Relaxed surfaces of MgCd4Se5 (I-4)

Miller indices refer to the conventional cell with roughly a = 9.7 Å, c = 6.2 Å. A slab's termination, or an adsorbate's site, needn't be the most stable one. Unless it was free, the lattice is the bulk crystal's, which may come from another functional.

A (210) slab (20 Cd, 5 Mg and 25 Se atoms), relaxed in r2SCAN+rVV10:
50
Lattice="6.0654 0 0 0 21.441 0 0 0 23.0541" pbc="T T F"
Se 4.577 0 7.015
Se 4.536 8.631 7.048
Se 4.596 17.142 7.027
Se 4.646 4.299 7.116
Se 4.555 12.807 7.073
Cd 3.367 2.156 7.741
Cd 3.375 6.442 7.743
Mg 3.321 10.721 7.697
Cd 3.366 14.993 7.73
Cd 3.354 19.288 7.725
Mg 5.966 4.289 9.294
Cd 5.925 8.589 9.273
Cd 5.91 12.844 9.315
Cd 5.908 17.165 9.303
Cd 5.907 21.436 9.28
Se 1.356 2.175 9.382
Se 1.36 6.4 9.385
Se 1.442 10.72 9.369
Se 1.385 15.006 9.405
Se 1.418 19.302 9.448
Cd 2.93 2.14 11.508
Se 4.515 4.277 11.454
Cd 2.935 6.419 11.506
Se 4.483 8.576 11.527
Cd 2.935 10.734 11.548
Cd 2.93 15.013 11.546
Se 4.425 17.21 11.536
Mg 2.908 19.297 11.527
Se 4.425 21.384 11.518
Se 4.515 12.876 11.6
Se 1.385 2.147 13.649
Se 1.418 19.292 13.606
Cd 5.91 4.309 13.739
Se 1.442 6.433 13.685
Se 1.36 10.752 13.669
Se 1.356 14.977 13.672
Cd 5.925 8.563 13.781
Mg 5.966 12.864 13.76
Cd 5.907 17.158 13.774
Cd 5.908 21.429 13.751
Cd 3.366 2.16 15.324
Cd 3.375 10.711 15.311
Cd 3.367 14.997 15.313
Cd 3.354 19.305 15.329
Mg 3.321 6.432 15.357
Se 4.646 12.854 15.938
Se 4.596 0.011 16.027
Se 4.555 4.346 15.981
Se 4.536 8.522 16.006
Se 4.577 17.153 16.039

A (132) slab (20 Cd, 5 Mg and 25 Se atoms), relaxed in r2SCAN+rVV10 with the first 10 atoms held:
50
Lattice="7.4276 0 0 -2.4746 17.5074 0 0 0 23.0657" pbc="T T F"
Se 2.476 0.875 11.531
Cd 2.47 3.516 11.529
Se 4.978 4.349 11.479
Cd 4.962 6.993 11.54
Cd 0.01 10.504 11.518
Se 2.483 11.444 11.534
Mg 2.476 14.005 11.531
Se 4.892 14.86 11.523
Cd 4.939 17.501 11.537
Se 0.028 7.862 11.587
Se 2.575 0.797 7.027
Se 5.05 14.806 7.041
Se 5.093 4.275 7.137
Se 0.1 7.876 7.06
Se 2.51 11.291 7.052
Cd 5.312 6.762 7.742
Mg 0.304 10.29 7.692
Cd 2.804 13.753 7.737
Cd -2.149 17.272 7.744
Cd 2.816 3.257 7.759
Cd 3.669 0.024 9.283
Mg 6.171 3.514 9.317
Cd 1.177 7.045 9.3
Cd 3.656 10.548 9.294
Cd -1.28 14.033 9.303
Se 6.158 0.946 9.412
Se 1.155 4.39 9.399
Se 3.683 7.901 9.414
Se -1.244 11.373 9.353
Se 1.232 14.885 9.469
Se -1.274 11.414 13.647
Se 1.243 14.874 13.599
Se 6.181 0.879 13.709
Se 1.208 4.449 13.655
Mg 1.218 7.017 13.745
Se 3.632 7.885 13.651
Cd 3.668 0.014 13.774
Cd 6.14 3.535 13.752
Cd 3.655 10.539 13.775
Cd -1.281 14.066 13.765
Cd 2.797 3.249 15.323
Cd 5.288 6.761 15.303
Cd 0.347 10.264 15.312
Cd 2.836 13.775 15.335
Mg -2.173 17.296 15.365
Se 0.138 7.775 15.925
Se 2.511 0.785 15.997
Se 5.044 4.296 16.015
Se 2.582 11.315 16.047
Se 5.061 14.884 16.006

A (310) slab (32 Cd, 8 Mg and 40 Se atoms), relaxed in r2SCAN+rVV10 with the first 30 atoms held:
80
Lattice="12.1308 0 0 3.0327 15.1611 0 0 0 26.5089" pbc="T T F"
Se 4.507 3.99 11.136
Se 10.572 3.99 11.136
Cd 3.038 1.817 11.465
Cd 9.103 1.817 11.465
Se 7.624 14.869 11.801
Se 13.689 14.869 11.801
Cd 6.061 12.75 12.059
Cd 12.126 12.75 12.059
Se 7.582 10.613 12.36
Se 13.647 10.613 12.36
Cd 6.061 8.475 12.661
Cd 12.126 8.475 12.661
Se 1.559 6.357 12.919
Se 7.624 6.357 12.919
Cd 6.07 4.247 13.254
Cd 12.136 4.247 13.254
Se 1.474 2.075 13.584
Se 7.539 2.075 13.584
Mg 0 0 13.876
Mg 6.065 0 13.876
Se 4.507 13.086 14.168
Se 10.572 13.086 14.168
Cd 3.038 10.914 14.498
Cd 9.103 10.914 14.498
Se 4.591 8.804 14.833
Se 10.657 8.804 14.833
Cd 3.028 6.686 15.091
Cd 9.093 6.686 15.091
Se 4.549 4.548 15.392
Se 10.614 4.548 15.392
Se 7.611 14.226 7.158
Se 13.823 14.068 7.419
Se 13.803 9.929 7.939
Se 7.735 10.084 7.906
Mg 6.499 12.275 8.106
Cd 8.924 0.25 8.25
Mg 12.583 12.043 8.329
Se 7.898 5.917 8.549
Se 1.699 5.76 8.627
Cd 6.531 8.1 8.936
Cd 12.541 7.949 8.981
Se 1.754 1.497 9.179
Cd 6.426 4.107 9.438
Cd 8.611 14.57 9.4
Se 7.284 1.597 9.514
Cd 12.634 3.68 9.546
Cd 3.174 14.671 9.628
Se 4.62 12.426 9.866
Se 10.654 12.619 9.859
Cd 9.069 10.479 10.123
Cd 3.034 10.332 10.16
Se 4.507 8.14 10.558
Se 10.524 8.25 10.582
Mg 3.007 6.066 10.78
Mg 9.13 6.109 10.799
Cd 9.085 2.406 15.749
Cd 2.977 2.401 15.777
Se 4.555 0.248 15.925
Se 10.624 0.266 15.914
Cd 6.007 13.27 16.399
Cd 12.141 13.274 16.35
Se 7.535 11.064 16.628
Se 13.665 11.156 16.653
Mg 12.292 8.982 16.906
Cd 12.646 4.796 17.036
Cd 6.4 4.396 17.135
Se 7.31 6.904 17.067
Mg 5.806 9.081 17.07
Se 1.702 7.018 17.33
Cd 0.44 0.502 17.618
Cd 6.499 0.451 17.606
Se 1.678 2.729 18.024
Se 7.858 2.615 18.106
Cd 9.569 11.535 18.172
Cd 9.046 8.085 18.363
Cd 3.603 11.333 18.367
Se 4.712 13.674 18.629
Se 10.853 13.679 18.635
Se 10.908 9.47 19.108
Se 4.69 9.262 19.22

A (121) slab (12 Cd, 3 Mg and 15 Se atoms), relaxed in r2SCAN+rVV10 with the first 10 atoms held:
30
Lattice="7.4276 0 0 -3.7128 10.7213 0 0 0 24.3544" pbc="T T F"
Se 4.952 4.288 10.691
Cd 2.463 3.426 10.874
Se 2.415 0.836 11.389
Mg 0 0 11.567
Se 3.721 8.212 12.083
Cd 1.248 7.289 12.255
Se 1.266 4.714 12.851
Cd -1.228 3.853 12.978
Se 6.216 1.249 13.447
Cd 3.708 0.443 13.663
Se 2.543 0.205 6.955
Se 3.723 7.189 7.773
Cd -3.178 9.719 7.779
Se 1.438 3.922 8.498
Mg 1.503 6.425 8.61
Cd -0.759 2.911 9.237
Cd -0.093 10.488 9.175
Se 6.223 0.374 9.359
Cd 4.958 6.875 10.029
Se -0.012 7.851 10.035
Se 0.046 8.536 14.285
Cd -2.537 7.893 14.367
Se 4.71 5.199 14.743
Mg 2.372 4.063 15.118
Cd 0.435 0.535 15.323
Se 2.683 1.663 15.788
Cd 1.801 7.852 16.057
Cd -0.735 5.376 16.178
Se 4.004 8.994 16.593
Se 1.496 5.478 17.162
